Relaxed structures from a DFT study of the aqueous equilibrium C2H4N3⁺ ⇌ C2H3N3 + H⁺; ligand, in any protonation state: 1,2,3-triazole

They can include metastable forms and fragments. Learned potentials proposed many of the starting structures.

A dissolved species (2 C, 4 H and 3 N atoms, charge +1, singlet), relaxed in B3LYP-D4 in a continuum of water:
9
pbc="F F F"
C -0.479 0.508 0.721
C -0.599 0.474 -0.652
N 0.341 -0.418 -1.053
N 1.026 -0.935 -0.066
N 0.52 -0.366 0.997
H -1.007 1.064 1.491
H -1.254 0.994 -1.346
H 0.555 -0.709 -2.012
H 0.896 -0.612 1.919

A dissolved species with 12 outer waters (2 C, 28 H, 3 N and 12 O atoms, charge +1, singlet), relaxed in B3LYP-D4 in a continuum of water:
45
pbc="F F F"
C -2.876 1.075 0.259
C -2.874 1.013 -1.121
N -1.637 0.581 -1.456
N -0.887 0.375 -0.403
N -1.639 0.674 0.629
H -3.639 1.364 0.977
H -3.637 1.238 -1.862
H -1.222 0.402 -2.451
H -1.217 0.58 1.608
O 1.882 -0.43 0.029
H 1.844 -1.341 0.421
H 0.954 -0.207 -0.192
O 1.801 -2.871 1.242
H 1.049 -2.787 1.878
H 1.556 -3.603 0.655
O 3.132 2.212 -3.186
H 3.229 1.273 -2.882
H 3.909 2.381 -3.74
O -2.535 -0.392 -5.699
H -3.305 0.193 -5.616
H -2.901 -1.287 -5.607
O 0.786 2.36 -4.566
H 0.343 3.173 -4.279
H 1.647 2.347 -4.073
O -1.101 0.539 5.537
H -2.042 0.714 5.687
H -0.982 -0.425 5.724
O -0.588 0.137 -3.805
H -1.281 -0.04 -4.485
H -0.106 0.951 -4.107
O -0.265 -2.406 3.023
H -1.089 -2.751 2.646
H -0.328 -1.419 2.927
O 2.172 1.051 2.327
H 2.285 1.988 2.106
H 2.157 0.578 1.457
O -0.557 -2.15 5.797
H -0.47 -2.368 4.839
H -1.278 -2.711 6.12
O -0.371 0.31 2.927
H 0.553 0.653 2.814
H -0.661 0.513 3.853
O 3.25 -0.377 -2.334
H 4.152 -0.684 -2.158
H 2.785 -0.426 -1.46

A dissolved species with 12 outer waters (2 C, 28 H, 3 N and 12 O atoms, charge +1, singlet), relaxed in B3LYP-D4 in a continuum of water:
45
pbc="F F F"
C -2.414 2.89 -0.919
C -3.114 2.541 -2.057
N -2.675 1.302 -2.374
N -1.772 0.867 -1.531
N -1.619 1.828 -0.655
H -2.423 3.784 -0.3
H -3.865 3.066 -2.642
H -2.969 0.673 -3.196
H -0.907 1.696 0.143
O -2.301 -2.704 -3.712
H -2.966 -3.332 -3.39
H -1.748 -2.479 -2.921
O 1.961 -2.187 -1.837
H 0.981 -2.033 -1.802
H 2.28 -1.63 -2.563
O 2.922 -1.412 0.561
H 3.725 -1.907 0.78
H 2.629 -1.734 -0.335
O -3.395 -0.317 -4.357
H -3.022 -0.054 -5.213
H -3.009 -1.215 -4.163
O -1.247 -2.888 0.848
H -0.571 -2.358 1.343
H -0.974 -3.812 0.954
O 0.177 1.35 1.211
H 1.098 1.422 0.856
H 0.221 1.767 2.113
O -0.747 -1.869 -1.628
H -0.964 -2.278 -0.751
H -1.027 -0.933 -1.552
O 0.634 2.267 3.73
H 0.685 1.376 4.149
H 1.57 2.487 3.514
O 0.589 -1.268 2.053
H 1.457 -1.432 1.617
H 0.339 -0.371 1.726
O 2.822 1.307 0.497
H 2.971 0.327 0.492
H 3.18 1.639 -0.34
O 0.762 -0.37 4.664
H 1.623 -0.588 5.052
H 0.769 -0.789 3.769
O 3.22 2.766 2.82
H 3.933 2.376 3.348
H 3.183 2.225 1.997

A dissolved species with 12 outer waters (2 C, 28 H, 3 N and 12 O atoms, charge +1, singlet), relaxed in B3LYP-D4 in a continuum of water:
45
pbc="F F F"
C -2.355 1.294 0.425
C -2.433 1.178 -0.95
N -1.322 0.496 -1.31
N -0.579 0.186 -0.277
N -1.205 0.67 0.766
H -3.011 1.758 1.156
H -3.171 1.519 -1.671
H -0.998 0.19 -2.291
H -0.761 0.531 1.742
O -0.446 -0.392 -3.639
H 0.533 -0.248 -3.758
H -0.894 -0.101 -4.471
O -1.703 0.378 -5.954
H -2.605 0.027 -6.018
H -1.811 1.339 -6.029
O -0.322 -3.023 -2.827
H -0.482 -2.103 -3.15
H -0.888 -3.117 -2.046
O 3.131 1.398 -1.691
H 2.822 0.701 -1.062
H 2.586 2.174 -1.494
O -0.013 0.314 3.094
H -0.562 -0.196 3.746
H 0.82 -0.206 2.941
O -1.61 1.554 6.383
H -1.021 2.047 5.76
H -2.46 2.018 6.35
O 2.303 -2.566 -2.232
H 1.373 -2.86 -2.411
H 2.853 -3.363 -2.267
O 2.291 -1.026 2.529
H 2.308 -1.012 1.54
H 2.249 -1.964 2.771
O 2.251 -0.223 -3.795
H 2.564 0.445 -3.142
H 2.407 -1.081 -3.341
O 2.158 -0.718 -0.187
H 1.208 -0.482 -0.245
H 2.271 -1.452 -0.839
O -1.545 -0.837 5.026
H -2.434 -1.088 4.73
H -1.672 -0.013 5.56
O 0.168 2.632 4.573
H -0.158 3.371 4.037
H 0.169 1.852 3.966
